Relaxed structures: Pd(111) on WC-ended W2C(110) (ζ-Fe2N structure)

The metal film is strained to fit the substrate, and the learned potential PET-MAD placed it. DFT then relaxed the substrate's upper half and the film's two nearest planes, with the rest of the film rigid.

The substrate's slab alone (36 C and 72 W atoms), relaxed in r2SCAN+rVV10:
108
Lattice="-7.6788 0 0 0 -15.5855 0 0 0 29.7521" pbc="T T F"
C -6.541 -14.371 5.5
C -2.702 -14.203 5.501
C -6.541 -9.176 5.5
C -2.702 -9.008 5.501
C -6.541 -3.981 5.5
C -2.702 -3.813 5.501
W -0.802 -15.007 5.801
W -4.642 -13.567 5.8
W -0.802 -9.812 5.801
W -4.642 -8.372 5.8
W -0.802 -4.616 5.801
W -4.642 -3.177 5.8
C -4.028 -11.696 6.342
C -0.188 -11.684 6.342
C -4.028 -6.501 6.342
C -0.188 -6.489 6.342
C -4.028 -1.305 6.342
C -0.188 -1.293 6.342
W -2.106 -12.524 6.637
W -5.946 -10.856 6.638
W -2.106 -7.329 6.637
W -5.946 -5.66 6.638
W -2.106 -2.133 6.637
W -5.946 -0.465 6.638
W -3.293 -15.217 7.411
W -7.132 -13.357 7.411
W -3.293 -10.022 7.411
W -7.132 -8.162 7.411
W -3.293 -4.827 7.411
W -7.132 -2.967 7.411
W -4.407 -12.568 8.35
W -0.568 -10.811 8.35
W -4.407 -7.373 8.35
W -0.568 -5.615 8.35
W -4.407 -2.178 8.35
W -0.568 -0.42 8.35
W -5.637 -15.181 9.237
W -1.797 -13.393 9.237
W -5.637 -9.985 9.237
W -1.797 -8.198 9.237
W -5.637 -4.79 9.237
W -1.797 -3.003 9.237
C -7.544 -14.261 9.292
C -3.704 -14.313 9.292
C -7.544 -9.065 9.292
C -3.704 -9.118 9.292
C -7.544 -3.87 9.292
C -3.704 -3.923 9.292
W -6.804 -12.566 10.249
C -4.875 -11.689 10.202
C -1.036 -11.689 10.202
W -2.965 -10.812 10.249
W -6.804 -7.371 10.249
C -4.875 -6.494 10.202
C -1.036 -6.494 10.202
W -2.965 -5.617 10.249
W -6.804 -2.176 10.249
C -4.875 -1.299 10.202
C -1.036 -1.299 10.202
W -2.965 -0.421 10.249
W -0.285 -15.178 11.167
W -4.124 -13.396 11.167
W -0.285 -9.983 11.167
W -4.124 -8.2 11.167
W -0.285 -4.788 11.167
W -4.124 -3.005 11.167
W -1.593 -12.557 12.064
W -5.432 -10.822 12.065
W -1.593 -7.362 12.064
W -5.432 -5.626 12.065
W -1.593 -2.167 12.064
W -5.432 -0.431 12.065
W -2.724 -15.263 13.007
C -4.648 -14.273 12.963
C -0.808 -14.301 12.963
W -6.564 -13.311 13.006
W -2.724 -10.068 13.007
C -4.648 -9.078 12.963
C -0.808 -9.105 12.963
W -6.564 -8.115 13.006
W -2.724 -4.873 13.007
C -4.648 -3.883 12.963
C -0.808 -3.91 12.963
W -6.564 -2.92 13.006
W -3.817 -12.563 13.974
W -7.656 -10.816 13.975
W -3.817 -7.368 13.974
W -7.656 -5.62 13.975
W -3.817 -2.172 13.974
W -7.656 -0.425 13.975
W -5.24 -15.113 14.722
W -1.401 -13.461 14.722
W -5.24 -9.918 14.722
W -1.401 -8.265 14.722
W -5.24 -4.722 14.722
W -1.401 -3.07 14.722
W -6.259 -12.518 15.49
W -2.421 -10.862 15.49
W -6.259 -7.322 15.49
W -2.421 -5.667 15.49
W -6.259 -2.127 15.49
W -2.421 -0.471 15.49
C -0.637 -11.85 15.749
C -0.637 -6.655 15.749
C -0.637 -1.46 15.749
C -4.476 -11.528 15.75
C -4.476 -6.333 15.75
C -4.476 -1.138 15.75

The strained film alone (68 Pd atoms), relaxed in r2SCAN+rVV10:
68
Lattice="-7.6788 0 0 0 -15.5855 0 0 0 29.7521" pbc="T T F"
Pd -1.98 -14.789 18.229
Pd -6.949 -13.872 18.229
Pd -4.238 -12.955 18.229
Pd -1.528 -12.038 18.229
Pd -6.497 -11.121 18.229
Pd -3.787 -10.205 18.229
Pd -1.077 -9.288 18.229
Pd -6.045 -8.371 18.229
Pd -3.335 -7.454 18.229
Pd -0.625 -6.537 18.229
Pd -5.594 -5.621 18.229
Pd -2.883 -4.704 18.229
Pd -0.173 -3.787 18.229
Pd -5.142 -2.87 18.229
Pd -2.432 -1.953 18.229
Pd -7.4 -1.037 18.229
Pd -4.69 -0.12 18.229
Pd -6.244 -15.368 20.395
Pd -3.534 -14.452 20.395
Pd -0.823 -13.535 20.395
Pd -5.792 -12.618 20.395
Pd -3.082 -11.701 20.395
Pd -0.372 -10.785 20.395
Pd -5.34 -9.868 20.395
Pd -2.63 -8.951 20.395
Pd -7.599 -8.034 20.395
Pd -4.889 -7.117 20.395
Pd -2.179 -6.201 20.395
Pd -7.147 -5.284 20.395
Pd -4.437 -4.367 20.395
Pd -1.727 -3.45 20.395
Pd -6.696 -2.533 20.395
Pd -3.985 -1.617 20.395
Pd -1.275 -0.7 20.395
Pd -0.141 -15.037 22.526
Pd -5.11 -14.12 22.526
Pd -2.4 -13.203 22.526
Pd -7.368 -12.286 22.526
Pd -4.658 -11.37 22.526
Pd -1.948 -10.453 22.526
Pd -6.917 -9.536 22.526
Pd -4.207 -8.619 22.526
Pd -1.496 -7.702 22.526
Pd -6.465 -6.786 22.526
Pd -3.755 -5.869 22.526
Pd -1.045 -4.952 22.526
Pd -6.013 -4.035 22.526
Pd -3.303 -3.118 22.526
Pd -0.593 -2.202 22.526
Pd -5.562 -1.285 22.526
Pd -2.852 -0.368 22.526
Pd -1.798 -14.731 24.773
Pd -6.766 -13.814 24.773
Pd -4.056 -12.898 24.773
Pd -1.346 -11.981 24.773
Pd -6.314 -11.064 24.773
Pd -3.604 -10.147 24.773
Pd -0.894 -9.23 24.773
Pd -5.863 -8.314 24.773
Pd -3.153 -7.397 24.773
Pd -0.442 -6.48 24.773
Pd -5.411 -5.563 24.773
Pd -2.701 -4.646 24.773
Pd -7.67 -3.73 24.773
Pd -4.959 -2.813 24.773
Pd -2.249 -1.896 24.773
Pd -7.218 -0.979 24.773
Pd -4.508 -0.062 24.773
